Relaxed structures: RhAl5

The amount of Ag in RhAl5 was varied, by putting it in place of one Rh atom in cells of 48 and 24 atoms. In each cell the atoms and the lattice relaxed.

RhAl5 (I4/mcm), relaxed in HSE06:
{"group": "I4/mcm", "cell": {"a": 6.404, "c": 9.607}, "sites": [["Al", "4c", 0, 0, 0], ["Al", "16l", 0.1544, 0.3456, 0.3557], ["Rh", "4a", 0, 0, 0.25]]}

RhAl5 (I4/mcm), relaxed in HISS:
{"group": "I4/mcm", "cell": {"a": 6.397, "c": 9.556}, "sites": [["Al", "4c", 0, 0, 0], ["Al", "16l", 0.1548, 0.3452, 0.3556], ["Rh", "4a", 0, 0, 0.25]]}

Ag substituting for Rh in RhAl5 (I4/mcm), 12.5% Ag, relaxed in r2SCAN:
{"group": "I422", "cell": {"a": 9.052, "c": 19.436}, "sites": [["Ag", "2b", 0, 0, 0.5], ["Al", "4e", 0, 0, 0.1251], ["Al", "4e", 0, 0, 0.373], ["Al", "8f", 0, 0.5, 0.1258], ["Al", "16k", 0.0952, 0.2494, 0.9464], ["Al", "16k", 0.0963, 0.25, 0.3024], ["Al", "16k", 0.098, 0.2499, 0.8028], ["Al", "16k", 0.1016, 0.2583, 0.4456], ["Rh", "2a", 0, 0, 0], ["Rh", "4c", 0, 0.5, 0], ["Rh", "4d", 0, 0.5, 0.25], ["Rh", "4e", 0, 0, 0.2495]]}

Ag substituting for Rh in RhAl5 (I4/mcm), 12.5% Ag, relaxed in PBEsol:
{"group": "I422", "cell": {"a": 8.988, "c": 19.587}, "sites": [["Ag", "2b", 0, 0, 0.5], ["Al", "4e", 0, 0, 0.125], ["Al", "4e", 0, 0, 0.3729], ["Al", "8f", 0, 0.5, 0.1258], ["Al", "16k", 0.0955, 0.2497, 0.9463], ["Al", "16k", 0.0965, 0.2501, 0.3024], ["Al", "16k", 0.0984, 0.2499, 0.8032], ["Al", "16k", 0.1018, 0.2579, 0.4452], ["Rh", "2a", 0, 0, 0], ["Rh", "4c", 0, 0.5, 0], ["Rh", "4d", 0, 0.5, 0.25], ["Rh", "4e", 0, 0, 0.2493]]}

Ag substituting for Rh in RhAl5 (I4/mcm), 12.5% Ag, relaxed in r2SCAN+SOC:
{"group": "I422", "cell": {"a": 9.05, "c": 19.442}, "sites": [["Ag", "2b", 0, 0, 0.5], ["Al", "4e", 0, 0, 0.1251], ["Al", "4e", 0, 0, 0.373], ["Al", "8f", 0, 0.5, 0.1258], ["Al", "16k", 0.0952, 0.2494, 0.9464], ["Al", "16k", 0.0963, 0.25, 0.3023], ["Al", "16k", 0.098, 0.2499, 0.8028], ["Al", "16k", 0.1016, 0.2583, 0.4456], ["Rh", "2a", 0, 0, 0], ["Rh", "4c", 0, 0.5, 0], ["Rh", "4d", 0, 0.5, 0.25], ["Rh", "4e", 0, 0, 0.2495]]}

Ag substituting for Rh in RhAl5 (I4/mcm), 12.5% Ag, relaxed in HSE06:
{"group": "I422", "cell": {"a": 9.08, "c": 19.305}, "sites": [["Ag", "2b", 0, 0, 0.5], ["Al", "4e", 0, 0, 0.1252], ["Al", "4e", 0, 0, 0.3729], ["Al", "8f", 0, 0.5, 0.1259], ["Al", "16k", 0.0942, 0.2492, 0.9464], ["Al", "16k", 0.0955, 0.25, 0.3023], ["Al", "16k", 0.097, 0.2499, 0.8027], ["Al", "16k", 0.1011, 0.259, 0.4457], ["Rh", "2a", 0, 0, 0], ["Rh", "4c", 0, 0.5, 0], ["Rh", "4d", 0, 0.5, 0.25], ["Rh", "4e", 0, 0, 0.2496]]}

Ag substituting for Rh in RhAl5 (I4/mcm), 12.5% Ag, relaxed in HISS:
{"group": "I422", "cell": {"a": 9.073, "c": 19.185}, "sites": [["Ag", "2b", 0, 0, 0.5], ["Al", "4e", 0, 0, 0.1252], ["Al", "4e", 0, 0, 0.3728], ["Al", "8f", 0, 0.5, 0.1259], ["Al", "16k", 0.0935, 0.2491, 0.9463], ["Al", "16k", 0.0951, 0.25, 0.3023], ["Al", "16k", 0.0962, 0.2499, 0.8026], ["Al", "16k", 0.1007, 0.2593, 0.4459], ["Rh", "2a", 0, 0, 0], ["Rh", "4c", 0, 0.5, 0], ["Rh", "4d", 0, 0.5, 0.25], ["Rh", "4e", 0, 0, 0.2496]]}

Ag substituting for Rh in RhAl5 (I4/mcm), 25% Ag, relaxed in r2SCAN:
{"group": "P422", "cell": {"a": 6.41, "c": 9.788}, "sites": [["Ag", "1a", 0, 0, 0], ["Al", "2g", 0, 0, 0.2543], ["Al", "2h", 0.5, 0.5, 0.2536], ["Al", "8p", 0.152, 0.3481, 0.3957], ["Al", "8p", 0.1579, 0.3582, 0.1102], ["Rh", "1b", 0, 0, 0.5], ["Rh", "1c", 0.5, 0.5, 0], ["Rh", "1d", 0.5, 0.5, 0.5]]}

Ag substituting for Rh in RhAl5 (I4/mcm), 25% Ag, relaxed in PBEsol:
{"group": "P422", "cell": {"a": 6.374, "c": 9.836}, "sites": [["Ag", "1a", 0, 0, 0], ["Al", "2g", 0, 0, 0.2542], ["Al", "2h", 0.5, 0.5, 0.2536], ["Al", "8p", 0.1521, 0.3481, 0.3952], ["Al", "8p", 0.1578, 0.358, 0.1106], ["Rh", "1b", 0, 0, 0.5], ["Rh", "1c", 0.5, 0.5, 0], ["Rh", "1d", 0.5, 0.5, 0.5]]}

Ag substituting for Rh in RhAl5 (I4/mcm), 25% Ag, relaxed in r2SCAN+SOC:
{"group": "P422", "cell": {"a": 6.408, "c": 9.792}, "sites": [["Ag", "1a", 0, 0, 0], ["Al", "2g", 0, 0, 0.2544], ["Al", "2h", 0.5, 0.5, 0.2536], ["Al", "8p", 0.152, 0.3481, 0.3958], ["Al", "8p", 0.1578, 0.3582, 0.1101], ["Rh", "1b", 0, 0, 0.5], ["Rh", "1c", 0.5, 0.5, 0], ["Rh", "1d", 0.5, 0.5, 0.5]]}

Ag substituting for Rh in RhAl5 (I4/mcm), 25% Ag, relaxed in HSE06:
{"group": "P422", "cell": {"a": 6.415, "c": 9.771}, "sites": [["Ag", "1a", 0, 0, 0], ["Al", "2g", 0, 0, 0.2547], ["Al", "2h", 0.5, 0.5, 0.2539], ["Al", "8p", 0.1525, 0.3477, 0.3959], ["Al", "8p", 0.1588, 0.3585, 0.1103], ["Rh", "1b", 0, 0, 0.5], ["Rh", "1c", 0.5, 0.5, 0], ["Rh", "1d", 0.5, 0.5, 0.5]]}

Ag substituting for Rh in RhAl5 (I4/mcm), 25% Ag, relaxed in HISS:
{"group": "P422", "cell": {"a": 6.403, "c": 9.728}, "sites": [["Ag", "1a", 0, 0, 0], ["Al", "2g", 0, 0, 0.2549], ["Al", "2h", 0.5, 0.5, 0.254], ["Al", "8p", 0.1529, 0.3473, 0.396], ["Al", "8p", 0.1592, 0.3583, 0.1101], ["Rh", "1b", 0, 0, 0.5], ["Rh", "1c", 0.5, 0.5, 0], ["Rh", "1d", 0.5, 0.5, 0.5]]}
